Relaxed structures from a DFT study of CH adsorbed on Ni/Si-terminated NiSi(111) precovered with 13.0 Si per nm²

They can include metastable forms and reference structures, such as a clean host or a free molecule. Learned potentials proposed many of the starting structures, and made any amorphous part.

A slab (CHNi42Si63), relaxed in rev-vdW-DF2 with the first 51 atoms held:
107
Lattice="12.2077 0 0 -3.6401 9.4845 0 0 0 25" pbc="T T F"
Si 10.925 0.632 6
Si 5.643 3.794 6
Si 0.36 6.955 6
Ni 10.224 2.833 6.214
Ni 4.942 5.995 6.214
Ni -0.341 9.156 6.214
Si 5.426 0.475 6.349
Si 0.144 3.637 6.349
Si 7.069 6.798 6.349
Si 1.746 1.488 6.425
Si 8.671 4.65 6.425
Si 3.389 7.811 6.425
Ni 3.874 2.291 6.56
Ni -1.409 5.453 6.56
Ni 5.516 8.614 6.56
Si 8.455 1.331 6.774
Si 3.172 4.492 6.774
Si -2.11 7.654 6.774
Ni 6.365 2.25 7.511
Ni 1.083 5.412 7.511
Ni 8.008 8.573 7.511
Ni -0.119 1.743 7.78
Ni 6.806 4.905 7.78
Ni 1.523 8.066 7.78
Si 9.998 2.662 8.517
Si 4.716 5.824 8.517
Si -0.567 8.985 8.517
Ni 2.372 1.702 8.731
Ni 9.297 4.863 8.731
Ni 4.015 8.025 8.731
Si 6.102 0.357 8.942
Si 4.499 2.505 8.866
Si 0.82 3.518 8.942
Si -0.783 5.667 8.866
Si 7.745 6.68 8.942
Si 6.142 8.828 8.866
Ni 8.229 1.16 9.077
Ni 2.947 4.321 9.077
Ni -2.336 7.483 9.077
Si 0.603 0.2 9.291
Si 7.528 3.361 9.291
Si 2.246 6.522 9.291
Ni 10.721 1.119 10.028
Ni 5.438 4.28 10.028
Ni 0.156 7.441 10.028
Ni 4.236 0.612 10.296
Ni -1.046 3.773 10.296
Ni 5.879 6.934 10.296
Si 2.147 1.531 11.033
Si 9.072 4.692 11.033
Si 3.789 7.854 11.033
Ni 6.69 0.571 11.284
Si 8.837 1.356 11.338
Ni 1.405 3.744 11.262
Si 3.548 4.485 11.346
Ni 8.331 6.902 11.305
Si -1.734 7.657 11.353
Si 5.189 2.386 11.483
Si -0.118 5.549 11.495
Si 6.843 8.713 11.467
Ni 0.388 0.016 11.657
Ni 7.308 3.172 11.662
Ni 2.01 6.333 11.655
Si -0.294 2.233 11.77
Si 6.63 5.386 11.765
Si 1.33 8.544 11.783
Ni 9.807 3.113 12.507
Ni 4.49 6.249 12.5
Ni -0.793 9.418 12.511
Ni 4.955 8.936 12.74
Ni 3.307 2.577 12.778
Ni -2.004 5.776 12.803
Si 6.583 0.182 13.67
Si 1.304 3.422 13.659
Si 8.2 6.521 13.808
Si 9.513 1.183 13.855
Ni 5.832 2.42 13.949
Si 4.257 4.283 13.861
Ni 0.485 5.656 13.937
Si -1.107 7.509 13.915
Ni 7.453 8.825 13.907
Si 1.151 0.294 14.041
Ni -0.534 1.955 14.016
Ni 6.415 4.991 13.98
Si 2.723 6.529 13.978
Ni 1.063 8.214 14.014
Si 8.104 3.354 14.056
Si 5.61 7.302 14.173
Si 3.936 0.964 14.3
Si -1.409 4.19 14.33
Si 1.256 4.712 15.922
Si 2.633 8.311 15.851
Si 10.955 0.812 16.03
Si 6.444 1.279 15.96
Si 0.653 2.365 15.964
Si 5.574 3.614 16.022
Si 3.627 5.073 16.034
Si 7.989 7.962 15.986
Si 8.768 1.79 16.09
Si 7.327 5.244 16.078
Si 0.452 7.058 16.083
Si -1.812 8.073 16.143
Si 2.465 0.867 16.171
Si 9.371 4.058 16.271
Si 4.902 7.106 16.396
C 6.787 6.846 16.974
H 6.995 6.841 18.055

A slab (CHNi42Si63), relaxed in rev-vdW-DF2 with the first 51 atoms held:
107
Lattice="12.2077 0 0 -3.6401 9.4845 0 0 0 25" pbc="T T F"
Si 10.925 0.632 6
Si 5.643 3.794 6
Si 0.36 6.955 6
Ni 10.224 2.833 6.214
Ni 4.942 5.995 6.214
Ni -0.341 9.156 6.214
Si 5.426 0.475 6.349
Si 0.144 3.637 6.349
Si 7.069 6.798 6.349
Si 1.746 1.488 6.425
Si 8.671 4.65 6.425
Si 3.389 7.811 6.425
Ni 3.874 2.291 6.56
Ni -1.409 5.453 6.56
Ni 5.516 8.614 6.56
Si 8.455 1.331 6.774
Si 3.172 4.492 6.774
Si -2.11 7.654 6.774
Ni 6.365 2.25 7.511
Ni 1.083 5.412 7.511
Ni 8.008 8.573 7.511
Ni -0.119 1.743 7.78
Ni 6.806 4.905 7.78
Ni 1.523 8.066 7.78
Si 9.998 2.662 8.517
Si 4.716 5.824 8.517
Si -0.567 8.985 8.517
Ni 2.372 1.702 8.731
Ni 9.297 4.863 8.731
Ni 4.015 8.025 8.731
Si 6.102 0.357 8.942
Si 4.499 2.505 8.866
Si 0.82 3.518 8.942
Si -0.783 5.667 8.866
Si 7.745 6.68 8.942
Si 6.142 8.828 8.866
Ni 8.229 1.16 9.077
Ni 2.947 4.321 9.077
Ni -2.336 7.483 9.077
Si 0.603 0.2 9.291
Si 7.528 3.361 9.291
Si 2.246 6.522 9.291
Ni 10.721 1.119 10.028
Ni 5.438 4.28 10.028
Ni 0.156 7.441 10.028
Ni 4.236 0.612 10.296
Ni -1.046 3.773 10.296
Ni 5.879 6.934 10.296
Si 2.147 1.531 11.033
Si 9.072 4.692 11.033
Si 3.789 7.854 11.033
Ni 6.694 0.584 11.256
Ni 1.414 3.735 11.281
Ni 8.345 6.895 11.269
Si 8.847 1.343 11.356
Si 3.559 4.524 11.36
Si -1.724 7.657 11.362
Si 5.18 2.396 11.47
Si -0.097 5.54 11.495
Si 6.842 8.706 11.478
Ni 7.308 3.172 11.626
Ni 0.388 0.012 11.656
Ni 2.023 6.332 11.656
Si -0.315 2.224 11.788
Si 6.602 5.389 11.768
Si 1.353 8.553 11.765
Ni 9.763 3.097 12.537
Ni -0.764 9.422 12.515
Ni 4.507 6.306 12.554
Ni 4.958 8.94 12.738
Ni 3.3 2.594 12.785
Ni -1.981 5.744 12.799
Si 6.585 0.28 13.642
Si 8.199 6.538 13.634
Si 1.269 3.346 13.663
Si 9.464 1.168 13.915
Ni 5.773 2.549 13.868
Si 4.173 4.355 13.889
Ni 0.48 5.621 13.94
Si -1.03 7.491 13.889
Ni 7.501 8.812 13.905
Si 1.163 0.303 14.029
Ni -0.587 1.896 14.042
Si 8.006 3.564 13.972
Ni 6.337 5.146 14.019
Si 2.745 6.504 14.011
Ni 1.15 8.211 14.006
Si 3.951 0.997 14.302
Si 5.565 7.419 14.338
Si -1.396 4.145 14.355
Si 6.149 1.561 15.92
Si 1.226 4.551 15.886
Si 8.31 7.683 15.859
Si 2.493 8.606 15.87
Si 8.48 1.685 16.042
Si 0.519 2.194 16.043
Si 5.501 4.014 16.043
Si 7.478 5.455 16.015
Si 11.012 0.382 16.059
Si 3.476 5.34 16.077
Si 0.547 6.982 16.055
Si -1.599 8.056 16.141
Si 2.486 0.88 16.18
Si 9.268 3.917 16.176
Si 4.748 7.966 16.531
C 9.314 0.222 16.914
H 9.408 0.353 18.006
